Relaxed structures from a DFT study of the etch step (*Si)2(*SiH)Si(NH2) + HCl(g) → (*Si)2(*SiH)SiCl + NH3(g) (HCl replacing NH2) on Si(100)-(2×1), with one NH2 and one H on each dimer, and every NH2 on the same side of the row

They can include metastable forms, forms that only their symmetry keeps from distorting, and reference structures, such as a clean host or a free molecule. Many lattices were held, and may come from another functional. Learned potentials proposed many of the starting structures, and made any amorphous part.

A slab (1 Cl, 29 H, 4 N and 56 Si atoms), relaxed in r2SCAN+rVV10 with the first 32 atoms held:
90
Lattice="10.8715 0 0 0 10.8715 0 0 0 27.5" pbc="T T F"
H 0.806 0.806 6.005
H 6.239 0.804 6
H 1.912 1.912 6.005
H 7.35 1.914 6
H 3.524 3.524 6.005
H 8.957 3.522 6
H 4.63 4.63 6.005
H 10.068 4.632 6
H 0.804 6.239 6
H 6.242 6.242 6.005
H 7.348 7.348 6.005
H 1.914 7.35 6
H 3.522 8.957 6
H 8.959 8.959 6.005
H 4.632 10.068 6
H 10.066 10.066 6.005
Si 0 0 6.928
Si 5.436 0 6.928
Si 2.718 2.718 6.928
Si 8.154 2.718 6.928
Si 0 5.436 6.928
Si 5.436 5.436 6.928
Si 2.718 8.154 6.928
Si 8.154 8.154 6.928
Si 4.077 1.359 8.287
Si 9.513 1.359 8.287
Si 1.359 4.077 8.287
Si 6.795 4.077 8.287
Si 4.077 6.795 8.287
Si 9.513 6.795 8.287
Si 1.359 9.513 8.287
Si 6.795 9.513 8.287
Si 8.131 0.024 9.639
Si 5.458 2.697 9.641
Si 10.849 2.744 9.64
Si 8.173 5.419 9.642
Si 2.695 5.458 9.644
Si 0.026 8.128 9.644
Si 5.409 8.176 9.641
Si 2.737 10.848 9.641
Si 1.359 1.362 10.914
Si 4.077 4.078 10.919
Si 6.785 6.794 10.919
Si 9.513 9.512 10.911
Si 6.795 1.358 11.074
Si 9.517 4.087 11.074
Si 1.362 6.791 11.088
Si 4.066 9.503 11.077
Si 2.737 2.699 12.232
Si 5.439 5.426 12.244
Si 8.152 8.154 12.224
Si 0.002 10.87 12.226
Si 8.16 2.728 12.458
Si 0.012 5.427 12.493
Si 2.727 8.133 12.499
Si 5.431 10.859 12.456
Si 9.592 1.306 13.695
Si 4.025 1.418 13.712
Si 1.46 3.97 13.728
Si 6.729 4.135 13.715
Si 9.429 6.876 13.725
Si 6.862 9.444 13.7
Si 1.28 9.591 13.723
Si 4.176 6.698 13.76
Si 2.217 0.512 14.921
Si 4.926 3.225 14.908
Si 7.646 5.93 14.936
H 1.266 6.877 14.889
Si 10.292 8.733 14.921
Si 8.61 10.443 14.931
Si 0.488 2.217 14.961
Si 5.97 7.667 14.969
Si 3.15 4.979 15.064
N 1.685 6.397 15.686
H 0.932 5.944 16.203
H 2.589 0.124 16.32
H 5.387 2.767 16.256
H 8.028 5.566 16.335
H 2.08 7.108 16.299
H 10.628 8.396 16.342
N 10.828 2.727 16.533
N 8.289 0.101 16.563
H 7.716 0.935 16.64
N 5.694 8.178 16.612
H 5.159 9.025 16.756
H 10.209 2.087 17.019
H 0.669 3.065 17.17
Cl 3.254 4.749 17.244
H 7.917 10.266 17.189
H 5.413 7.475 17.285

A slab (1 Cl, 29 H, 4 N and 56 Si atoms), relaxed in r2SCAN+rVV10 with the first 32 atoms held:
90
Lattice="10.8715 0 0 0 10.8715 0 0 0 27.5" pbc="T T F"
H 0.806 0.806 6.005
H 6.239 0.804 6
H 1.912 1.912 6.005
H 7.35 1.914 6
H 3.524 3.524 6.005
H 8.957 3.522 6
H 4.63 4.63 6.005
H 10.068 4.632 6
H 0.804 6.239 6
H 6.242 6.242 6.005
H 7.348 7.348 6.005
H 1.914 7.35 6
H 3.522 8.957 6
H 8.959 8.959 6.005
H 4.632 10.068 6
H 10.066 10.066 6.005
Si 0 0 6.928
Si 5.436 0 6.928
Si 2.718 2.718 6.928
Si 8.154 2.718 6.928
Si 0 5.436 6.928
Si 5.436 5.436 6.928
Si 2.718 8.154 6.928
Si 8.154 8.154 6.928
Si 4.077 1.359 8.287
Si 9.513 1.359 8.287
Si 1.359 4.077 8.287
Si 6.795 4.077 8.287
Si 4.077 6.795 8.287
Si 9.513 6.795 8.287
Si 1.359 9.513 8.287
Si 6.795 9.513 8.287
Si 8.135 0.018 9.639
Si 5.451 2.699 9.643
Si 10.85 2.746 9.642
Si 8.181 5.415 9.642
Si 2.689 5.458 9.643
Si 0.022 8.126 9.641
Si 5.416 8.174 9.64
Si 2.74 10.853 9.642
Si 1.363 1.37 10.919
Si 4.063 4.076 10.923
Si 6.806 6.802 10.916
Si 9.509 9.5 10.914
Si 6.799 1.361 11.067
Si 9.531 4.094 11.082
Si 1.346 6.781 11.085
Si 4.072 9.504 11.071
Si 5.442 5.435 12.215
Si 0.012 10.857 12.211
Si 2.706 2.728 12.265
Si 8.181 8.129 12.253
Si 8.172 2.723 12.451
Si 0.003 5.439 12.527
Si 2.709 8.138 12.466
Si 5.449 10.856 12.45
Si 9.602 1.286 13.678
Si 4.02 1.402 13.692
Si 6.743 4.153 13.69
Si 4.171 6.738 13.704
Si 6.884 9.447 13.702
Si 1.285 9.572 13.709
Si 1.414 3.996 13.802
Si 9.449 6.859 13.796
Si 2.235 0.481 14.905
Si 4.979 3.179 14.887
Si 3.306 4.898 14.89
Si 7.605 5.951 14.938
Si 8.661 10.412 14.937
Si 0.496 2.155 14.975
Si 5.944 7.687 14.953
Si 10.352 8.698 14.95
H 2.611 0.102 16.306
H 5.333 2.841 16.301
N 10.633 5.556 16.339
H 7.867 5.553 16.355
H 10.733 8.411 16.367
H 10.407 4.578 16.526
N 8.351 0.103 16.568
H 7.713 0.89 16.635
N 10.775 2.459 16.588
N 5.645 8.2 16.591
H 0.689 5.725 16.716
H 5.13 9.067 16.697
H 10.123 1.751 16.92
Cl 3.07 5.391 16.941
H 9.988 6.125 16.876
H 5.244 7.507 17.213
H 8.04 10.261 17.22
H 0.598 2.639 17.305

A slab (1 Cl, 29 H, 4 N and 56 Si atoms), relaxed in r2SCAN+rVV10 with the first 32 atoms held:
90
Lattice="10.8715 0 0 0 10.8715 0 0 0 27.5" pbc="T T F"
H 0.806 0.806 6.005
H 6.239 0.804 6
H 1.912 1.912 6.005
H 7.35 1.914 6
H 3.524 3.524 6.005
H 8.957 3.522 6
H 4.63 4.63 6.005
H 10.068 4.632 6
H 0.804 6.239 6
H 6.242 6.242 6.005
H 7.348 7.348 6.005
H 1.914 7.35 6
H 3.522 8.957 6
H 8.959 8.959 6.005
H 4.632 10.068 6
H 10.066 10.066 6.005
Si 0 0 6.928
Si 5.436 0 6.928
Si 2.718 2.718 6.928
Si 8.154 2.718 6.928
Si 0 5.436 6.928
Si 5.436 5.436 6.928
Si 2.718 8.154 6.928
Si 8.154 8.154 6.928
Si 4.077 1.359 8.287
Si 9.513 1.359 8.287
Si 1.359 4.077 8.287
Si 6.795 4.077 8.287
Si 4.077 6.795 8.287
Si 9.513 6.795 8.287
Si 1.359 9.513 8.287
Si 6.795 9.513 8.287
Si 8.131 0.027 9.643
Si 5.464 2.7 9.644
Si 10.842 2.743 9.638
Si 8.165 5.415 9.644
Si 2.699 5.461 9.643
Si 0.026 8.137 9.641
Si 5.412 8.171 9.643
Si 2.742 10.839 9.638
Si 1.348 1.346 10.896
Si 4.092 4.091 10.92
Si 6.785 6.791 10.93
Si 9.514 9.517 10.915
Si 6.799 1.365 11.084
Si 9.498 4.075 11.076
Si 1.368 6.804 11.076
Si 4.075 9.502 11.079
Si 10.869 0.006 12.241
Si 2.733 2.691 12.182
Si 8.163 8.149 12.221
Si 5.433 5.442 12.282
Si 10.859 5.449 12.446
Si 8.15 2.724 12.501
Si 2.727 8.145 12.5
Si 5.446 10.855 12.46
Si 1.423 3.984 13.626
Si 9.596 1.298 13.749
Si 4.012 1.421 13.681
Si 9.431 6.859 13.716
Si 6.89 9.439 13.699
Si 1.28 9.585 13.723
Si 6.727 4.159 13.771
Si 4.179 6.757 13.802
Si 3.224 4.864 14.833
Si 2.226 0.51 14.915
Si 0.549 2.241 14.94
Si 4.933 3.177 14.946
Si 10.352 8.658 14.926
Si 7.661 5.953 14.989
Si 6.002 7.707 15.032
Si 8.656 10.385 14.97
H 2.605 0.16 16.321
H 5.226 2.719 16.33
H 8.141 5.577 16.349
H 10.74 8.272 16.321
N 0.353 2.849 16.586
N 2.581 5.134 16.564
N 5.797 8.35 16.619
N 8.316 10.853 16.605
H 10.444 3.491 16.703
H 2.042 5.993 16.662
H 5.282 9.216 16.718
H 7.907 0.896 16.755
H 1.973 4.346 16.842
H 3.47 5.209 17.18
H 7.824 10.166 17.168
H 0.258 2.129 17.296
H 5.526 7.662 17.323
Cl 5.296 5.37 17.627

A slab (1 Cl, 26 H, 3 N and 56 Si atoms), relaxed in r2SCAN+rVV10 with the first 32 atoms held:
86
Lattice="10.8715 0 0 0 10.8715 0 0 0 27.5" pbc="T T F"
H 0.806 0.806 6.005
H 6.239 0.804 6
H 1.912 1.912 6.005
H 7.35 1.914 6
H 3.524 3.524 6.005
H 8.957 3.522 6
H 4.63 4.63 6.005
H 10.068 4.632 6
H 0.804 6.239 6
H 6.242 6.242 6.005
H 7.348 7.348 6.005
H 1.914 7.35 6
H 3.522 8.957 6
H 8.959 8.959 6.005
H 4.632 10.068 6
H 10.066 10.066 6.005
Si 0 0 6.928
Si 5.436 0 6.928
Si 2.718 2.718 6.928
Si 8.154 2.718 6.928
Si 0 5.436 6.928
Si 5.436 5.436 6.928
Si 2.718 8.154 6.928
Si 8.154 8.154 6.928
Si 4.077 1.359 8.287
Si 9.513 1.359 8.287
Si 1.359 4.077 8.287
Si 6.795 4.077 8.287
Si 4.077 6.795 8.287
Si 9.513 6.795 8.287
Si 1.359 9.513 8.287
Si 6.795 9.513 8.287
Si 8.131 0.023 9.643
Si 5.457 2.696 9.643
Si 10.849 2.741 9.641
Si 8.176 5.414 9.641
Si 2.695 5.459 9.643
Si 0.024 8.129 9.641
Si 5.413 8.177 9.641
Si 2.741 10.849 9.641
Si 1.359 1.359 10.915
Si 4.076 4.077 10.919
Si 6.796 6.796 10.916
Si 9.514 9.51 10.914
Si 6.794 1.36 11.08
Si 9.513 4.078 11.077
Si 1.36 6.794 11.081
Si 4.076 9.512 11.077
Si 2.72 2.713 12.235
Si 5.442 5.433 12.234
Si 8.163 8.146 12.232
Si 0.009 10.862 12.229
Si 8.16 2.716 12.475
Si 0.002 5.433 12.478
Si 2.722 8.151 12.478
Si 5.438 10.865 12.476
Si 9.588 1.274 13.707
Si 4.004 1.424 13.722
Si 1.414 3.984 13.722
Si 6.73 4.149 13.722
Si 4.172 6.739 13.721
Si 9.448 6.867 13.726
Si 6.879 9.439 13.712
Si 1.286 9.577 13.724
Si 2.209 0.502 14.936
Si 4.94 3.214 14.93
Si 3.236 4.919 14.879
Si 7.652 5.942 14.938
Si 10.357 8.669 14.934
Si 0.483 2.189 14.97
Si 5.965 7.67 14.972
Si 8.641 10.388 14.957
H 2.589 0.129 16.335
H 5.277 2.877 16.344
H 8.025 5.561 16.337
H 10.734 8.292 16.331
N 8.113 0.059 16.513
N 10.822 2.469 16.606
N 5.679 8.201 16.606
H 10.018 3.078 16.711
H 5.1 9.028 16.706
Cl 2.714 5.44 16.852
H 8.787 0.577 17.066
H 7.616 10.26 17.088
H 0.66 2.758 17.27
H 5.353 7.5 17.263

A slab (1 Cl, 26 H, 3 N and 56 Si atoms), relaxed in r2SCAN+rVV10 with the first 32 atoms held:
86
Lattice="10.8715 0 0 0 10.8715 0 0 0 27.5" pbc="T T F"
H 0.806 0.806 6.006
H 6.239 0.804 6
H 1.912 1.912 6.006
H 7.35 1.914 6
H 3.524 3.524 6.006
H 8.957 3.522 6
H 4.63 4.63 6.006
H 10.068 4.632 6
H 0.804 6.239 6
H 6.242 6.242 6.006
H 7.348 7.348 6.006
H 1.914 7.35 6
H 3.522 8.957 6
H 8.959 8.959 6.006
H 4.632 10.068 6
H 10.066 10.066 6.006
Si 0 0 6.928
Si 5.436 0 6.928
Si 2.718 2.718 6.928
Si 8.154 2.718 6.928
Si 0 5.436 6.928
Si 5.436 5.436 6.928
Si 2.718 8.154 6.928
Si 8.154 8.154 6.928
Si 4.077 1.359 8.287
Si 9.513 1.359 8.287
Si 1.359 4.077 8.287
Si 6.795 4.077 8.287
Si 4.077 6.795 8.287
Si 9.513 6.795 8.287
Si 1.359 9.513 8.287
Si 6.795 9.513 8.287
Si 8.131 0.023 9.642
Si 5.457 2.696 9.642
Si 10.849 2.742 9.642
Si 8.176 5.415 9.641
Si 2.694 5.46 9.642
Si 0.023 8.131 9.641
Si 5.412 8.178 9.642
Si 2.742 10.849 9.64
Si 1.359 1.358 10.912
Si 4.075 4.078 10.917
Si 6.797 6.798 10.916
Si 9.512 9.511 10.915
Si 6.794 1.359 11.077
Si 9.512 4.08 11.078
Si 1.359 6.796 11.079
Si 4.075 9.512 11.079
Si 2.721 2.711 12.232
Si 5.441 5.434 12.231
Si 8.159 8.152 12.235
Si 0.01 10.861 12.226
Si 8.158 2.715 12.472
Si 10.869 5.442 12.479
Si 2.718 8.151 12.479
Si 5.442 10.864 12.475
Si 9.598 1.283 13.7
Si 4.004 1.419 13.717
Si 1.419 3.994 13.713
Si 6.734 4.152 13.718
Si 4.176 6.744 13.718
Si 9.44 6.871 13.731
Si 6.884 9.448 13.723
Si 1.289 9.584 13.726
Si 2.2 0.517 14.931
Si 4.939 3.214 14.918
Si 3.24 4.924 14.875
Si 7.649 5.941 14.944
Si 10.364 8.666 14.943
Si 0.474 2.232 14.962
Si 5.967 7.672 14.971
Si 8.677 10.393 14.961
H 2.586 0.137 16.326
H 5.282 2.873 16.333
H 8.017 5.563 16.342
H 10.736 8.295 16.342
N 10.769 2.749 16.506
N 8.386 0.058 16.595
N 5.669 8.181 16.609
H 7.839 0.906 16.694
H 5.131 9.032 16.721
Cl 2.707 5.442 16.847
H 10.285 2.064 17.075
H 0.483 3.348 17.073
H 5.306 7.482 17.247
H 8.025 10.231 17.236

A slab (1 Cl, 26 H, 3 N and 56 Si atoms), relaxed in r2SCAN+rVV10 with the first 32 atoms held:
86
Lattice="10.8715 0 0 0 10.8715 0 0 0 27.5" pbc="T T F"
H 0.806 0.806 6.005
H 6.239 0.804 6
H 1.912 1.912 6.005
H 7.35 1.914 6
H 3.524 3.524 6.005
H 8.957 3.522 6
H 4.63 4.63 6.005
H 10.068 4.632 6
H 0.804 6.239 6
H 6.242 6.242 6.005
H 7.348 7.348 6.005
H 1.914 7.35 6
H 3.522 8.957 6
H 8.959 8.959 6.005
H 4.632 10.068 6
H 10.066 10.066 6.005
Si 0 0 6.928
Si 5.436 0 6.928
Si 2.718 2.718 6.928
Si 8.154 2.718 6.928
Si 0 5.436 6.928
Si 5.436 5.436 6.928
Si 2.718 8.154 6.928
Si 8.154 8.154 6.928
Si 4.077 1.359 8.287
Si 9.513 1.359 8.287
Si 1.359 4.077 8.287
Si 6.795 4.077 8.287
Si 4.077 6.795 8.287
Si 9.513 6.795 8.287
Si 1.359 9.513 8.287
Si 6.795 9.513 8.287
Si 8.131 0.023 9.642
Si 5.457 2.696 9.642
Si 10.848 2.742 9.642
Si 8.175 5.415 9.641
Si 2.694 5.459 9.642
Si 0.022 8.131 9.64
Si 5.412 8.177 9.642
Si 2.742 10.848 9.64
Si 1.358 1.356 10.912
Si 4.075 4.078 10.917
Si 6.796 6.798 10.916
Si 9.512 9.511 10.915
Si 6.794 1.359 11.078
Si 9.512 4.08 11.078
Si 1.359 6.797 11.078
Si 4.075 9.512 11.079
Si 2.721 2.709 12.23
Si 5.442 5.433 12.233
Si 8.158 8.151 12.236
Si 0.01 10.86 12.228
Si 8.159 2.715 12.473
Si 10.87 5.443 12.476
Si 2.718 8.151 12.479
Si 5.443 10.863 12.475
Si 9.598 1.283 13.702
Si 4.003 1.417 13.716
Si 1.421 3.994 13.71
Si 6.734 4.151 13.72
Si 4.176 6.744 13.719
Si 9.441 6.87 13.73
Si 6.884 9.447 13.725
Si 1.289 9.583 13.728
Si 2.2 0.517 14.93
Si 4.938 3.213 14.917
Si 3.24 4.923 14.874
Si 7.651 5.939 14.945
Si 10.363 8.664 14.945
Si 0.477 2.235 14.961
Si 5.968 7.668 14.974
Si 8.677 10.392 14.963
H 2.588 0.139 16.326
H 5.276 2.873 16.333
H 8.019 5.563 16.342
H 10.733 8.292 16.345
N 10.781 2.756 16.504
N 8.387 0.045 16.6
N 5.671 8.172 16.613
H 7.825 0.882 16.708
H 5.119 9.014 16.727
Cl 2.704 5.43 16.848
H 10.31 2.074 17.086
H 0.473 3.389 17.056
H 8.046 10.208 17.24
H 5.321 7.466 17.25
